Relaxed structures from a DFT study of these cases:
- RuO4 adsorbed on a full inhibitor layer of 1,3-dimethylimidazol-2-ylidene (bound by IMe + H* → C5H9N2*; 0.7 per nm²) on methylated amorphous SiO2 (a model of SiOCH), with 2.8 Si-CH3 and 1.4 OH per nm²
- the reaction [C5H9N2]* + RuO4 → [C5H9N2]O2RuO2* at a full inhibitor layer of 1,3-dimethylimidazol-2-ylidene (bound by IMe + H* → C5H9N2*; 0.7 per nm²) on methylated amorphous SiO2 (a model of SiOCH), with 2.8 Si-CH3 and 1.4 OH per nm²
- the reaction C-H* + RuO4 → C-(RuO4·H)* at a full inhibitor layer of 1,3-dimethylimidazol-2-ylidene (bound by IMe + H* → C5H9N2*; 0.7 per nm²) on methylated amorphous SiO2 (a model of SiOCH), with 2.8 Si-CH3 and 1.4 OH per nm²

They can include metastable forms and reference structures, such as a clean host or a free molecule. Learned potentials proposed many of the starting structures, and made any amorphous part.

A slab (C9H28N2O60RuSi29), relaxed in r2SCAN+rVV10 with the first 34 atoms held:
129
Lattice="12.0481 0 0 -0.1842 12.0409 0 0 0 27.5" pbc="T T F"
H 6.495 8.504 6
H 1.397 2.37 6.221
H 5.891 4.253 6.189
H 11.44 11.547 6.235
O 0.269 11.591 6.618
O 0.771 2.226 6.933
O 8.161 3.645 7.092
H 10.633 4.226 7.212
Si 6.606 3.958 7.436
Si 6.571 8.685 7.449
Si 0.771 0.764 7.654
O 7.192 10.182 7.743
H 2.94 4.14 7.884
Si 9.444 3.98 8.027
O 5.941 2.668 8.148
O 7.549 7.546 8.092
O 5.076 8.57 8.086
O 2.237 0.405 8.21
O 6.488 5.182 8.481
O 9.145 0.083 8.704
O 11.695 0.874 8.784
O 9.067 5.368 8.81
O 3.884 10.753 8.875
O 9.703 2.679 8.951
Si 7.654 6.183 8.968
Si 7.948 10.878 9
Si 3.326 0.06 9.347
Si 10.2 1.178 9.301
Si 4.285 9.267 9.312
O 8.806 9.659 9.647
O 2.968 8.441 9.835
O 6.863 11.426 10.101
O 5.329 9.28 10.562
O 2.308 11.819 10.685
Si 3.042 4.287 9.323
O 3.101 5.883 9.446
O 4.466 1.157 9.653
Si 5.374 2.493 9.656
O 4.388 3.719 10.011
O 1.812 3.606 10.132
O 7.311 6.435 10.525
Si 2.876 7.015 10.538
O 6.561 2.577 10.739
O 10.349 1.104 10.901
O 1.4 6.759 11.164
Si 9.125 9.458 11.243
O 11.698 3.307 11.469
Si 1.256 3.306 11.622
O 4.113 7.062 11.594
O 10.583 10.025 11.596
Si 7.071 11.515 11.722
O 9.01 3.18 11.78
O 8.982 7.936 11.759
Si 10.428 2.389 11.894
Si 4.996 8.409 11.93
Si 7.573 2.425 12
Si 7.675 6.997 11.996
Si 1.952 0.269 12.118
O 7.991 0.861 12.057
O 8.061 10.308 12.103
O 1.91 1.917 12.201
O 0.276 11.786 12.319
O 6.398 7.883 12.536
H 4.336 4.154 12.602
O 1.657 4.571 12.608
Si 1.12 6.122 12.619
O 5.813 11.426 12.731
O 4.059 9.269 12.927
Si 11.335 10.651 12.877
O 7.966 5.831 13.053
O 11.635 6.139 13.141
O 2.672 11.598 13.262
O 10.795 1.908 13.378
O 6.882 2.815 13.386
H 4.094 5.716 13.408
C 4.563 4.743 13.487
O 0.12 9.389 13.479
H 5.642 4.844 13.568
O 1.876 7.175 13.622
Si 3.374 10.302 13.975
O 10.363 11.385 13.958
H 4.153 2.005 14.124
Si 1.088 8.435 14.347
Si 5.964 11.522 14.412
Si 10.301 0.875 14.527
Si 8.343 5.417 14.617
N 4.029 4.078 14.667
Si 11.279 6.259 14.745
H 6.988 9.324 14.66
C 3.876 2.766 14.832
O 8.581 3.848 14.805
H 11.592 3.88 14.838
H 8.231 10.568 14.761
O 6.316 0.986 14.888
O 8.798 1.261 14.91
Si 7.513 2.342 14.913
O 2.281 9.425 14.852
O 4.496 10.931 14.935
O 9.705 6.315 14.957
C 7.211 10.322 15.043
O 0.062 7.588 15.339
H 0.988 4.62 15.518
C 11.941 4.674 15.516
H 6.083 5.734 15.617
H 7.002 7.241 15.555
C 7.074 6.167 15.739
O 11.3 1.015 15.81
C 3.626 4.72 15.815
H 3.657 5.792 15.907
N 3.379 2.551 16.052
H 7.15 10.295 16.134
H 3.683 0.498 16.205
H 1.975 1.02 16.323
H 11.091 1.746 16.4
H 6.078 3.587 16.519
C 3.005 1.252 16.598
C 6.893 2.864 16.603
C 3.222 3.759 16.688
O 11.399 4.303 16.791
H 7.368 6.023 16.781
H 0.824 6.514 16.868
H 6.514 2.009 17.162
H 7.682 3.357 17.172
H 3.091 1.3 17.681
H 2.823 3.824 17.685
O 1.089 6.228 17.76
Ru -0.028 4.888 18.456
O 0.965 3.649 19.032
O 10.777 5.647 19.277

A slab (C9H28N2O60RuSi29), relaxed in r2SCAN+rVV10 with the first 34 atoms held:
129
Lattice="12.0481 0 0 -0.1842 12.0409 0 0 0 27.5" pbc="T T F"
H 6.495 8.504 6
H 1.397 2.37 6.221
H 5.891 4.253 6.189
H 11.44 11.547 6.235
O 0.269 11.591 6.618
O 0.771 2.226 6.933
O 8.161 3.645 7.092
H 10.633 4.226 7.212
Si 6.606 3.958 7.436
Si 6.571 8.685 7.449
Si 0.771 0.764 7.654
O 7.192 10.182 7.743
H 2.94 4.14 7.884
Si 9.444 3.98 8.027
O 5.941 2.668 8.148
O 7.549 7.546 8.092
O 5.076 8.57 8.086
O 2.237 0.405 8.21
O 6.488 5.182 8.481
O 9.145 0.083 8.704
O 11.695 0.874 8.784
O 9.067 5.368 8.81
O 3.884 10.753 8.875
O 9.703 2.679 8.951
Si 7.654 6.183 8.968
Si 7.948 10.878 9
Si 3.326 0.06 9.347
Si 10.2 1.178 9.301
Si 4.285 9.267 9.312
O 8.806 9.659 9.647
O 2.968 8.441 9.835
O 6.863 11.426 10.101
O 5.329 9.28 10.562
O 2.308 11.819 10.685
Si 3.036 4.294 9.325
O 3.046 5.887 9.485
O 4.462 1.164 9.655
Si 5.371 2.5 9.657
O 4.394 3.736 10.002
O 1.817 3.587 10.124
O 7.297 6.449 10.516
Si 2.84 7.031 10.572
O 6.553 2.58 10.754
O 10.347 1.107 10.901
O 1.365 6.802 11.22
Si 9.135 9.453 11.239
O 11.704 3.312 11.45
Si 1.26 3.318 11.618
O 4.088 7.066 11.619
O 10.596 10.024 11.565
Si 7.087 11.512 11.716
O 9.02 3.18 11.784
O 8.976 7.933 11.761
Si 10.442 2.394 11.889
Si 4.982 8.413 11.933
Si 7.585 2.424 11.998
Si 7.658 7.003 11.989
Si 1.964 0.293 12.116
O 8 0.861 12.057
O 8.083 10.314 12.102
O 1.93 1.941 12.212
O 0.274 11.836 12.284
O 6.389 7.897 12.534
H 4.277 4.046 12.57
O 1.645 4.593 12.596
Si 1.084 6.139 12.672
O 5.833 11.413 12.727
Si 11.363 10.67 12.827
O 4.044 9.29 12.913
O 7.918 5.809 13.022
O 11.635 6.087 13.276
O 2.673 11.623 13.272
O 10.831 1.917 13.372
O 6.925 2.803 13.406
O 0.206 9.439 13.388
C 4.474 4.552 13.513
H 4.054 5.553 13.48
H 5.547 4.61 13.663
O 1.854 7.183 13.678
O 10.383 11.388 13.919
Si 3.375 10.32 13.973
Si 1.082 8.483 14.352
Si 6.01 11.482 14.4
Si 10.356 0.872 14.509
H 4.779 1.927 14.566
N 3.836 3.842 14.617
Si 8.309 5.458 14.594
H 7.049 9.282 14.607
O 8.598 3.892 14.826
H 8.272 10.538 14.775
O 6.409 0.94 14.892
Si 7.591 2.365 14.919
H 2.06 4.899 14.916
O 9.615 6.436 14.898
Si 11.217 6.369 14.86
O 2.285 9.462 14.866
O 4.53 10.924 14.919
O 8.876 1.292 14.955
C 4.047 2.602 15.012
C 7.248 10.27 15.024
O -0.027 7.755 15.316
H 11.832 4.063 15.456
C 2.88 4.483 15.495
H 6.001 5.731 15.524
H 6.917 7.234 15.543
C 6.99 6.155 15.697
O 11.371 0.991 15.79
C 11.718 5.001 16.005
N 3.322 2.268 16.063
H 7.159 10.211 16.112
O 3.492 5.568 16.193
H 4.037 0.34 16.346
H 1.434 3.077 16.43
H 10.982 1.446 16.54
C 2.483 3.377 16.468
H 6.088 3.584 16.472
H 2.295 0.552 16.645
C 6.901 2.862 16.589
H 0.571 5.231 16.572
H 10.908 4.85 16.721
H 7.247 5.983 16.744
C 3.284 1 16.764
H 6.511 2.007 17.141
H 7.657 3.373 17.186
H 3.483 1.174 17.821
O 2.754 3.767 17.811
Ru 3.606 5.424 18.057
O 5.196 5.205 18.521
O 2.534 6.496 18.761

A slab (C9H28N2O60RuSi29), relaxed in r2SCAN+rVV10 with the first 34 atoms held:
129
Lattice="12.0481 0 0 -0.1842 12.0409 0 0 0 27.5" pbc="T T F"
H 6.495 8.504 6
H 1.397 2.37 6.221
H 5.891 4.253 6.189
H 11.44 11.547 6.235
O 0.269 11.591 6.618
O 0.771 2.226 6.933
O 8.161 3.645 7.092
H 10.633 4.226 7.212
Si 6.606 3.958 7.436
Si 6.571 8.685 7.449
Si 0.771 0.764 7.654
O 7.192 10.182 7.743
H 2.94 4.14 7.884
Si 9.444 3.98 8.027
O 5.941 2.668 8.148
O 7.549 7.546 8.092
O 5.076 8.57 8.086
O 2.237 0.405 8.21
O 6.488 5.182 8.481
O 9.145 0.083 8.704
O 11.695 0.874 8.784
O 9.067 5.368 8.81
O 3.884 10.753 8.875
O 9.703 2.679 8.951
Si 7.654 6.183 8.968
Si 7.948 10.878 9
Si 3.326 0.06 9.347
Si 10.2 1.178 9.301
Si 4.285 9.267 9.312
O 8.806 9.659 9.647
O 2.968 8.441 9.835
O 6.863 11.426 10.101
O 5.329 9.28 10.562
O 2.308 11.819 10.685
Si 3.037 4.296 9.326
O 3.073 5.891 9.461
O 4.465 1.159 9.657
Si 5.368 2.501 9.655
O 4.386 3.727 10.002
O 1.807 3.61 10.135
O 7.31 6.453 10.518
Si 2.868 7.021 10.563
O 6.571 2.588 10.724
O 10.348 1.116 10.904
O 1.403 6.774 11.218
Si 9.134 9.464 11.237
O 11.711 3.311 11.502
O 10.602 10.03 11.548
Si 1.273 3.329 11.634
O 4.112 7.056 11.612
Si 7.084 11.526 11.712
O 9.02 3.181 11.808
O 8.988 7.949 11.762
Si 10.44 2.392 11.909
Si 4.999 8.397 11.93
Si 7.567 2.445 11.994
Si 7.682 7.003 11.988
Si 1.956 0.294 12.108
O 7.983 0.879 12.058
O 8.087 10.333 12.104
O 1.927 1.936 12.215
O 0.262 11.848 12.292
O 6.411 7.894 12.537
O 1.686 4.581 12.627
Si 1.131 6.129 12.678
O 5.819 11.434 12.717
Si 11.358 10.668 12.815
O 4.06 9.279 12.92
O 8.009 5.82 13.011
O 11.654 6.123 13.218
O 2.646 11.606 13.27
O 10.812 1.887 13.397
O 6.864 2.834 13.38
O 0.211 9.452 13.39
O 1.875 7.2 13.674
O 10.359 11.359 13.909
Si 3.369 10.309 13.955
H 2.933 3.201 14.247
Si 1.078 8.474 14.341
Si 5.963 11.537 14.381
Si 10.251 0.831 14.485
H 4.618 2.738 14.56
Si 8.35 5.409 14.575
H 6.96 9.333 14.678
H 8.226 10.553 14.732
O 8.75 1.234 14.849
O 8.602 3.833 14.785
Si 11.288 6.317 14.826
O 6.292 0.998 14.902
Si 7.532 2.383 14.881
O 2.277 9.468 14.877
O 4.499 10.94 14.917
C 3.672 3.014 15.023
O 9.687 6.308 14.974
C 7.205 10.337 15.032
H 1.17 1.776 15.291
H 6.011 5.613 15.299
O -0.026 7.745 15.306
H 11.599 3.988 15.444
H 6.862 7.149 15.458
H 3.788 3.913 15.631
C 6.957 6.071 15.602
H 1.057 4.896 15.698
N 3.205 1.9 15.834
C -0.03 4.935 15.796
O 11.126 0.93 15.869
H 7.161 10.335 16.126
C 1.816 1.692 16.163
H 1.235 11.547 16.289
H 5.026 1.024 16.411
C 3.943 1.028 16.492
H 10.665 1.424 16.556
C 6.96 2.83 16.62
H 5.994 3.343 16.613
H 7.103 5.88 16.666
C 1.808 0.345 16.877
H 11.781 5.035 16.857
O 1.423 2.702 17.109
H 7.668 3.49 17.12
N 3.226 0.15 17.165
H 6.848 1.924 17.22
H 3.232 10.117 17.242
C 3.539 10.995 17.813
H 4.625 11.037 17.841
O 1.046 0.397 18.068
O 11.004 2.368 18.558
Ru 0.612 2.112 18.679
H 3.144 10.94 18.827
O 1.562 2.493 20.002

A slab (C9H28N2O56Si29), relaxed in r2SCAN+rVV10 with the first 34 atoms held:
124
Lattice="12.0481 0 0 -0.1842 12.0409 0 0 0 25" pbc="T T F"
H 6.495 8.504 6
H 1.397 2.37 6.221
H 5.891 4.253 6.189
H 11.44 11.547 6.235
O 0.269 11.591 6.618
O 0.771 2.226 6.933
O 8.161 3.645 7.092
H 10.633 4.226 7.212
Si 6.606 3.958 7.436
Si 6.571 8.685 7.449
Si 0.771 0.764 7.654
O 7.192 10.182 7.744
H 2.94 4.14 7.884
Si 9.444 3.98 8.027
O 5.941 2.668 8.148
O 7.549 7.546 8.092
O 5.076 8.57 8.086
O 2.237 0.405 8.21
O 6.488 5.182 8.481
O 9.145 0.083 8.704
O 11.695 0.874 8.784
O 9.067 5.368 8.81
O 3.884 10.753 8.875
O 9.703 2.679 8.951
Si 7.654 6.183 8.968
Si 7.948 10.878 9.001
Si 3.326 0.06 9.347
Si 10.2 1.178 9.301
Si 4.285 9.267 9.312
O 8.806 9.659 9.647
O 2.968 8.441 9.835
O 6.863 11.426 10.101
O 5.329 9.28 10.562
O 2.308 11.819 10.685
Si 3.036 4.296 9.323
O 3.071 5.89 9.461
O 4.466 1.159 9.657
Si 5.366 2.502 9.653
O 4.383 3.727 10.003
O 1.804 3.604 10.125
O 7.319 6.447 10.521
Si 2.869 7.021 10.563
O 6.573 2.597 10.717
O 10.35 1.114 10.904
O 1.402 6.774 11.216
Si 9.136 9.472 11.238
O 11.712 3.31 11.501
Si 1.275 3.32 11.624
O 4.114 7.055 11.611
O 10.602 10.038 11.558
Si 7.079 11.53 11.715
O 9.022 3.186 11.8
O 8.994 7.955 11.76
Si 10.439 2.393 11.906
Si 5.004 8.395 11.932
O 7.98 0.886 12.049
Si 7.568 2.452 11.985
Si 7.694 7.004 11.989
Si 1.964 0.286 12.114
O 8.086 10.338 12.105
O 1.93 1.931 12.21
O 0.273 11.837 12.312
O 6.417 7.888 12.535
O 1.693 4.575 12.614
Si 1.138 6.124 12.673
O 5.82 11.444 12.727
Si 11.363 10.661 12.831
O 4.078 9.27 12.935
O 8.038 5.831 13.019
O 11.667 6.101 13.233
O 2.674 11.591 13.248
O 10.806 1.888 13.395
O 6.863 2.854 13.367
O 0.195 9.431 13.41
O 1.883 7.192 13.669
O 10.364 11.356 13.926
Si 3.379 10.306 13.964
H 3.006 3.474 14.112
Si 1.088 8.464 14.347
H 4.646 2.824 14.352
Si 5.95 11.559 14.394
Si 10.236 0.83 14.478
Si 8.373 5.402 14.578
H 6.944 9.362 14.713
H 8.22 10.572 14.735
O 8.729 1.227 14.816
C 3.739 3.164 14.849
O 8.612 3.824 14.779
Si 11.319 6.29 14.843
O 6.273 1.029 14.892
Si 7.516 2.377 14.867
O 2.285 9.457 14.875
O 4.499 10.941 14.932
H 1.116 2.147 15.026
O 9.72 6.277 15.003
C 7.201 10.369 15.05
H 6.035 5.625 15.298
O 0.005 7.714 15.325
H 3.961 4.002 15.51
H 11.605 3.96 15.451
H 6.896 7.153 15.46
C 1.864 1.654 15.619
N 3.177 2.06 15.622
C 6.983 6.075 15.605
H 1.091 4.836 15.678
C 0.006 4.893 15.803
O 11.083 0.945 15.876
H 7.167 10.382 16.144
C 1.778 0.574 16.44
C 3.873 1.258 16.425
H 4.943 1.282 16.538
H 10.707 1.596 16.474
C 6.985 2.837 16.619
H 6.026 3.362 16.633
H 7.125 5.883 16.669
H 0.754 11.994 16.686
N 3.042 0.35 16.934
H 11.841 4.995 16.869
H 7.71 3.49 17.104
H 6.872 1.93 17.219
H 2.973 10.343 17.264
C 3.253 11.268 17.765
H 4.332 11.29 17.886
H 2.766 11.336 18.737
